Relaxed structures from a DFT study of CH3N(C)CH2CNCH3 adsorbed on Co(0001)

They can include metastable forms and reference structures, such as a clean host or a free molecule. Learned potentials proposed many of the starting structures, and made any amorphous part.

A slab (C5Co64H8N2, net moment 101.5 μB), relaxed in rev-vdW-DF2 with the first 32 atoms held:
79
Lattice="9.913 0 0 -4.9565 8.5849 0 0 0 25" pbc="T T F"
Co 0 1.431 6
Co 2.478 1.431 6
Co 4.957 1.431 6
Co 7.435 1.431 6
Co -1.239 3.577 6
Co 1.239 3.577 6
Co 3.717 3.577 6
Co 6.196 3.577 6
Co -2.478 5.723 6
Co 0 5.723 6
Co 2.478 5.723 6
Co 4.957 5.723 6
Co -3.717 7.87 6
Co -1.239 7.87 6
Co 1.239 7.87 6
Co 3.717 7.87 6
Co 1.239 0.715 8.001
Co 3.717 0.715 8.001
Co 6.196 0.715 8.001
Co 8.674 0.715 8.001
Co 0 2.862 8.001
Co 2.478 2.862 8.001
Co 4.957 2.862 8.001
Co 7.435 2.862 8.001
Co -1.239 5.008 8.001
Co 1.239 5.008 8.001
Co 3.717 5.008 8.001
Co 6.196 5.008 8.001
Co -2.478 7.154 8.001
Co 0 7.154 8.001
Co 2.478 7.154 8.001
Co 4.957 7.154 8.001
Co -0.003 1.43 10.027
Co 2.489 1.437 10.027
Co 4.951 1.415 10.034
Co 7.435 1.422 10.033
Co -1.238 3.572 10.029
Co 1.249 3.576 10.048
Co 3.719 3.573 10.03
Co 6.198 3.564 10.008
Co -2.469 5.732 10.041
Co 0.005 5.721 10.041
Co 2.474 5.716 10.027
Co 4.982 5.728 10.018
Co 1.239 7.868 10.032
Co 3.728 7.86 10.034
Co -3.707 7.862 10.07
Co -1.251 7.857 10.054
Co 1.248 0.774 11.948
Co 3.712 0.697 11.976
Co 6.194 0.708 11.973
Co 8.671 0.727 11.969
Co 4.979 2.834 11.99
Co 0.011 2.87 11.974
Co 7.441 2.858 11.964
Co 6.241 4.949 11.976
Co -1.227 4.993 11.971
Co 1.235 5.024 11.982
Co 3.738 5.086 11.986
Co -0.014 7.153 11.982
Co 2.463 7.16 11.966
Co 2.471 2.859 12.074
Co -2.501 7.139 12.114
Co 4.922 7.185 12.075
C 3.682 3.689 13.19
C 5.501 5.756 13.523
N -3.781 6.962 13.639
N 4.167 3.868 14.437
H 1.613 0.137 14.685
C 4.857 5.12 14.744
C -3.753 7.725 14.891
H 3.415 2.06 15.127
H 4.134 5.829 15.2
H 5.147 7.837 15.313
C 3.814 2.993 15.544
H 5.639 4.91 15.499
H -3.103 7.216 15.624
H 4.709 2.771 16.147
H 3.049 3.458 16.19

A slab (C5Co64H8N2, net moment 102 μB), relaxed in rev-vdW-DF2 with the first 32 atoms held:
79
Lattice="9.913 0 0 -4.9565 8.5849 0 0 0 25" pbc="T T F"
Co 0 1.431 6
Co 2.478 1.431 6
Co 4.957 1.431 6
Co 7.435 1.431 6
Co -1.239 3.577 6
Co 1.239 3.577 6
Co 3.717 3.577 6
Co 6.196 3.577 6
Co -2.478 5.723 6
Co 0 5.723 6
Co 2.478 5.723 6
Co 4.957 5.723 6
Co -3.717 7.87 6
Co -1.239 7.87 6
Co 1.239 7.87 6
Co 3.717 7.87 6
Co 1.239 0.715 8.001
Co 3.717 0.715 8.001
Co 6.196 0.715 8.001
Co 8.674 0.715 8.001
Co 0 2.862 8.001
Co 2.478 2.862 8.001
Co 4.957 2.862 8.001
Co 7.435 2.862 8.001
Co -1.239 5.008 8.001
Co 1.239 5.008 8.001
Co 3.717 5.008 8.001
Co 6.196 5.008 8.001
Co -2.478 7.154 8.001
Co 0 7.154 8.001
Co 2.478 7.154 8.001
Co 4.957 7.154 8.001
Co 0.006 1.428 10.036
Co 2.483 1.428 10.033
Co 4.96 1.422 10.035
Co 7.443 1.435 10.047
Co 1.245 3.573 10.036
Co 3.727 3.579 10.03
Co 6.202 3.564 10.036
Co -2.463 5.724 10.035
Co 0.001 5.714 10.047
Co 2.487 5.727 10.028
Co 4.964 5.719 10.016
Co -3.715 7.86 10.031
Co -1.229 7.871 10.035
Co 1.246 7.866 10.032
Co 3.719 7.86 10.029
Co -1.246 3.581 10.054
Co 1.241 0.712 11.967
Co 3.714 0.717 11.977
Co 6.201 0.704 11.978
Co 8.691 0.677 11.965
Co 4.939 2.819 11.961
Co 0.007 2.857 11.972
Co 2.481 2.861 11.968
Co 1.281 5.012 11.965
Co 3.705 4.991 12.027
Co 6.253 4.976 12.024
Co -2.45 7.189 11.961
Co 0.013 7.155 11.977
Co 2.471 7.158 11.977
Co 4.965 7.17 12.03
Co 7.409 2.791 12.077
Co -1.191 5.064 12.077
C 5.028 5.675 13.202
N -1.557 3.76 13.577
C 7.179 4.429 13.562
N 5.272 5.532 14.526
H 0.031 2.835 14.598
C -0.898 3.375 14.83
C 6.488 4.814 14.859
H 3.537 6.506 15.112
H -1.556 2.714 15.418
H -0.647 4.274 15.418
H 6.249 3.905 15.451
H -2.76 5.447 15.482
C 4.374 5.97 15.576
H 3.98 5.107 16.141
H 4.894 6.646 16.276

A slab (C5Co64H8N2, net moment 102 μB), relaxed in rev-vdW-DF2 with the first 32 atoms held:
79
Lattice="9.913 0 0 -4.9565 8.5849 0 0 0 25" pbc="T T F"
Co 0 1.431 6
Co 2.478 1.431 6
Co 4.957 1.431 6
Co 7.435 1.431 6
Co -1.239 3.577 6
Co 1.239 3.577 6
Co 3.717 3.577 6
Co 6.196 3.577 6
Co -2.478 5.723 6
Co 0 5.723 6
Co 2.478 5.723 6
Co 4.957 5.723 6
Co -3.717 7.87 6
Co -1.239 7.87 6
Co 1.239 7.87 6
Co 3.717 7.87 6
Co 1.239 0.715 8.001
Co 3.717 0.715 8.001
Co 6.196 0.715 8.001
Co 8.674 0.715 8.001
Co 0 2.862 8.001
Co 2.478 2.862 8.001
Co 4.957 2.862 8.001
Co 7.435 2.862 8.001
Co -1.239 5.008 8.001
Co 1.239 5.008 8.001
Co 3.717 5.008 8.001
Co 6.196 5.008 8.001
Co -2.478 7.154 8.001
Co 0 7.154 8.001
Co 2.478 7.154 8.001
Co 4.957 7.154 8.001
Co 0.016 1.431 10.035
Co 2.48 1.421 10.047
Co 4.966 1.434 10.028
Co 7.443 1.426 10.016
Co -1.236 3.567 10.031
Co 1.249 3.578 10.035
Co 3.724 3.573 10.032
Co 6.198 3.567 10.029
Co -2.471 5.72 10.036
Co 0.005 5.72 10.033
Co 2.483 5.714 10.035
Co 4.966 5.727 10.047
Co -1.233 7.865 10.036
Co 1.249 7.872 10.03
Co 3.725 7.856 10.036
Co -3.723 7.873 10.054
Co 3.76 0.72 11.965
Co 6.185 0.699 12.028
Co 8.732 0.682 12.024
Co 0.029 2.896 11.961
Co 2.492 2.862 11.977
Co 4.95 2.865 11.977
Co 7.444 2.878 12.03
Co -1.237 5.004 11.967
Co 1.236 5.009 11.977
Co 3.724 4.996 11.978
Co 6.213 4.969 11.965
Co -2.47 7.149 11.972
Co 2.462 7.112 11.961
Co 0.004 7.154 11.967
Co 1.289 0.772 12.076
Co 4.932 7.083 12.077
C 7.51 1.384 13.203
C 9.661 0.138 13.561
N -4.032 8.053 13.576
N 7.755 1.24 14.527
H -2.439 7.135 14.594
C -3.37 7.67 14.827
C 8.973 0.526 14.859
H 6.027 2.226 15.114
H -4.024 7.003 15.414
H -3.124 8.569 15.417
H -0.273 1.164 15.476
H 3.783 8.204 15.456
C 6.874 1.706 15.578
H 6.493 0.858 16.175
H 7.403 2.403 16.25

A slab (C5Co64H8N2, net moment 101.9 μB), relaxed in rev-vdW-DF2 with the first 32 atoms held:
79
Lattice="9.913 0 0 -4.9565 8.5849 0 0 0 25" pbc="T T F"
Co 0 1.431 6
Co 2.478 1.431 6
Co 4.957 1.431 6
Co 7.435 1.431 6
Co -1.239 3.577 6
Co 1.239 3.577 6
Co 3.717 3.577 6
Co 6.196 3.577 6
Co -2.478 5.723 6
Co 0 5.723 6
Co 2.478 5.723 6
Co 4.957 5.723 6
Co -3.717 7.87 6
Co -1.239 7.87 6
Co 1.239 7.87 6
Co 3.717 7.87 6
Co 1.239 0.715 8.001
Co 3.717 0.715 8.001
Co 6.196 0.715 8.001
Co 8.674 0.715 8.001
Co 0 2.862 8.001
Co 2.478 2.862 8.001
Co 4.957 2.862 8.001
Co 7.435 2.862 8.001
Co -1.239 5.008 8.001
Co 1.239 5.008 8.001
Co 3.717 5.008 8.001
Co 6.196 5.008 8.001
Co -2.478 7.154 8.001
Co 0 7.154 8.001
Co 2.478 7.154 8.001
Co 4.957 7.154 8.001
Co 0.003 1.432 10.038
Co 2.479 1.422 10.035
Co 4.963 1.426 10.031
Co 7.437 1.426 10.034
Co -1.235 3.574 10.019
Co 1.24 3.572 10.037
Co 3.726 3.572 10.018
Co 6.203 3.573 10.032
Co 0.007 5.723 10.027
Co 2.484 5.724 10.026
Co 4.957 5.73 10.041
Co -3.712 7.856 10.038
Co -1.243 7.858 10.043
Co 1.245 7.867 10.034
Co 3.732 7.869 10.035
Co -2.466 5.735 10.052
Co 6.212 4.966 11.948
Co 3.76 0.72 11.961
Co 6.2 0.707 11.975
Co 8.65 0.719 11.971
Co 2.496 2.882 12.011
Co 4.956 2.857 11.97
Co 7.458 2.853 11.972
Co -1.214 4.997 11.969
Co 1.246 5.027 11.97
Co 3.705 4.991 11.958
Co 0.009 7.147 11.975
Co 4.93 7.099 12.048
Co 2.487 7.152 11.97
Co 1.224 0.728 12.069
Co 0.011 2.901 12.059
Co -2.433 7.146 12.107
C 1.215 2.125 13.263
N -3.778 7.002 13.616
C -3.437 8.304 13.606
N 1.456 1.892 14.571
H 5.97 5.14 14.572
C 6.125 6.195 14.84
C 1.758 0.504 14.887
H 1.322 3.884 15.137
H 2.807 0.401 15.234
H -2.831 6.289 15.379
H 5.294 6.517 15.491
C 1.657 2.931 15.563
H 1.097 0.151 15.703
H 2.725 3.015 15.833
H 1.075 2.71 16.472

A slab (C5Co64H8N2, net moment 101.7 μB), relaxed in rev-vdW-DF2 with the first 32 atoms held:
79
Lattice="9.913 0 0 -4.9565 8.5849 0 0 0 25" pbc="T T F"
Co 0 1.431 6
Co 2.478 1.431 6
Co 4.957 1.431 6
Co 7.435 1.431 6
Co -1.239 3.577 6
Co 1.239 3.577 6
Co 3.717 3.577 6
Co 6.196 3.577 6
Co -2.478 5.723 6
Co 0 5.723 6
Co 2.478 5.723 6
Co 4.957 5.723 6
Co -3.717 7.87 6
Co -1.239 7.87 6
Co 1.239 7.87 6
Co 3.717 7.87 6
Co 1.239 0.715 8.001
Co 3.717 0.715 8.001
Co 6.196 0.715 8.001
Co 8.674 0.715 8.001
Co 0 2.862 8.001
Co 2.478 2.862 8.001
Co 4.957 2.862 8.001
Co 7.435 2.862 8.001
Co -1.239 5.008 8.001
Co 1.239 5.008 8.001
Co 3.717 5.008 8.001
Co 6.196 5.008 8.001
Co -2.478 7.154 8.001
Co 0 7.154 8.001
Co 2.478 7.154 8.001
Co 4.957 7.154 8.001
Co -0.003 1.429 10.033
Co 2.478 1.426 10.031
Co 4.96 1.429 10.039
Co 7.436 1.424 10.031
Co -1.238 3.585 10.035
Co 1.242 3.566 10.028
Co 3.725 3.581 10.05
Co 6.191 3.57 10.025
Co -2.458 5.736 10.018
Co 2.492 5.723 10.028
Co 4.955 5.722 10.033
Co -3.724 7.869 10.01
Co -1.224 7.865 10.039
Co 3.705 7.867 10.036
Co 0.003 5.729 10.071
Co 1.225 7.856 10.055
Co 1.295 4.98 11.95
Co 1.242 0.717 11.966
Co 3.713 0.726 11.97
Co 6.189 0.695 11.982
Co 8.669 0.712 11.974
Co 0.014 2.849 11.968
Co 4.972 2.844 11.981
Co 7.435 2.839 11.965
Co 2.496 2.861 11.976
Co 6.269 4.98 11.979
Co -2.502 7.215 11.977
Co 2.466 7.153 11.979
Co 4.949 7.184 11.997
Co -1.233 4.959 12.076
Co 3.717 4.997 12.079
Co -0.02 7.132 12.109
C 5.042 5.63 13.197
C -2.165 6.174 13.528
N -0.805 6.121 13.644
N 5.445 5.955 14.443
H 0.94 5.618 14.684
C -3.037 5.928 14.747
C -0.128 5.762 14.894
H 3.506 6.191 15.147
H -2.783 4.944 15.196
H -0.536 4.829 15.316
H -2.829 6.705 15.508
C 4.516 6.065 15.557
H -0.24 6.579 15.627
H 4.541 5.157 16.185
H 4.772 6.938 16.176
